Relaxed structures from a DFT study of F in place of one Co atom 3.8 Å below the Si-terminated CoSi2(111) surface

They can include metastable forms, forms that only their symmetry keeps from distorting, and reference structures, such as a clean host or a free molecule. Many lattices were held, and may come from another functional. Learned potentials proposed many of the starting structures, and made any amorphous part.

A slab (15 Co, 1 F and 32 Si atoms), relaxed in rev-vdW-DF2 with the first 12 atoms held:
48
Lattice="7.5604 0 0 -3.7802 6.5475 0 0 0 24.3" pbc="T T F"
Si 0 2.183 5.5
Si 3.78 2.183 5.5
Si -1.89 5.456 5.5
Si 1.89 5.456 5.5
Co 1.89 1.091 6.272
Co 5.67 1.091 6.272
Co 0 4.365 6.272
Co 3.78 4.365 6.272
Si 0 0 7.043
Si 3.78 0 7.043
Si -1.89 3.274 7.043
Si 1.89 3.274 7.043
Si 1.891 1.098 8.56
Si 5.672 1.09 8.555
Si 0.007 4.361 8.564
Si 3.775 4.361 8.561
Co 0 0 9.359
Co 3.784 0 9.355
Co -1.889 3.27 9.355
Co 1.889 3.274 9.412
Si 3.787 2.179 10.142
Si -1.888 5.455 10.095
Si -0.005 2.178 10.153
Si 1.892 5.463 10.153
Si -1.885 3.266 11.656
Si 1.89 3.274 11.722
Si -3.777 6.546 11.658
Si 0.009 6.546 11.655
Co -1.88 5.45 12.394
Co -0.027 2.166 12.492
Co 3.812 2.163 12.47
Co 1.891 5.487 12.492
Si 1.889 1.087 13.179
Si 5.671 1.09 13.23
Si 0.003 4.363 13.199
Si 3.784 4.368 13.179
Si -1.873 5.445 14.706
Si -0.05 2.15 14.809
Si 3.831 2.153 14.784
Si 1.893 5.514 14.809
Co 1.886 1.091 15.468
Co 0.023 4.351 15.506
Co 3.778 4.367 15.468
Si 1.908 3.262 16.118
Si -1.905 3.4 16.194
Si -3.726 6.515 16.194
Si -0.117 6.496 16.193
F 7.059 0.286 17.696

A slab (15 Co, 1 F and 32 Si atoms), relaxed in rev-vdW-DF2 with the first 12 atoms held:
48
Lattice="7.5604 0 0 -3.7802 6.5475 0 0 0 24.3" pbc="T T F"
Si 0 2.183 5.5
Si 3.78 2.183 5.5
Si -1.89 5.456 5.5
Si 1.89 5.456 5.5
Co 1.89 1.091 6.272
Co 5.67 1.091 6.272
Co 0 4.365 6.272
Co 3.78 4.365 6.272
Si 0 0 7.043
Si 3.78 0 7.043
Si -1.89 3.274 7.043
Si 1.89 3.274 7.043
Si 5.686 1.095 8.544
Si 3.773 4.344 8.543
Si -0.004 4.374 8.542
Si 1.895 1.083 8.577
Co 3.822 0.01 9.408
Co -1.875 3.267 9.364
Co 1.866 3.271 9.39
Co 3.763 6.511 9.384
Si 1.893 5.425 10.037
Si 0.005 2.153 10.139
Si 3.778 2.227 10.127
Si -1.883 5.447 10.101
Si 3.594 0.173 11.616
Si 5.647 3.277 11.652
Si 1.808 3.399 11.732
Si -3.657 6.506 11.66
Co 3.698 2.317 12.45
Co -1.786 5.442 12.442
Co -0.044 2.072 12.458
F 1.372 6.35 12.704
Si 3.776 4.46 13.209
Si 1.894 1.113 13.27
Si -0.077 4.213 13.264
Si 5.612 1.411 13.384
Si 0.016 2.184 14.836
Si 3.743 2.241 14.806
Si -1.856 5.487 14.77
Si 1.899 5.507 15.229
Co 0.024 4.386 15.52
Co 3.791 4.438 15.488
Co 1.901 1.115 15.582
Co 5.652 1.155 15.607
Si -1.894 3.349 16.235
Si 3.738 0.046 16.28
Si 0.045 0.071 16.287
Si 1.902 3.263 16.259

A slab (15 Co, 1 F and 32 Si atoms), relaxed in rev-vdW-DF2 with the first 12 atoms held:
48
Lattice="7.5604 0 0 -3.7802 6.5475 0 0 0 24.3" pbc="T T F"
Si 0 2.183 5.5
Si 3.78 2.183 5.5
Si -1.89 5.456 5.5
Si 1.89 5.456 5.5
Co 1.89 1.091 6.272
Co 5.67 1.091 6.272
Co 0 4.365 6.272
Co 3.78 4.365 6.272
Si 0 0 7.043
Si 3.78 0 7.043
Si -1.89 3.274 7.043
Si 1.89 3.274 7.043
Si -0.018 4.355 8.549
Si 1.945 1.123 8.564
Si 5.674 1.108 8.556
Si 3.798 4.361 8.556
Co 0.051 0.03 9.31
Co 1.893 3.298 9.438
Co 5.66 3.268 9.395
Co 0.022 6.538 9.439
Si 1.906 5.465 9.883
Si -0.021 2.184 10.121
Si -1.9 5.438 10.123
Si 3.783 2.184 10.177
Si 0.227 0.132 11.604
Si 3.619 0.037 11.711
Si 1.841 3.118 11.709
Si 5.648 3.263 11.708
F 2.428 5.769 11.671
Co -0.049 2.146 12.502
Co 3.746 2.166 12.526
Co -1.949 5.434 12.505
Si 0.048 4.394 13.239
Si 1.867 1.079 13.368
Si 5.632 1.224 13.414
Si 3.868 4.271 13.422
Si 1.915 5.463 14.804
Si 0.007 2.188 14.855
Si 3.773 2.176 14.907
Si -1.881 5.454 14.857
Co 0.03 4.379 15.524
Co 1.883 1.085 15.645
Co 5.68 1.089 15.65
Co 3.79 4.365 15.663
Si -1.854 3.287 16.319
Si 1.879 3.278 16.318
Si 0.001 6.533 16.313
Si 0.008 0.002 16.361
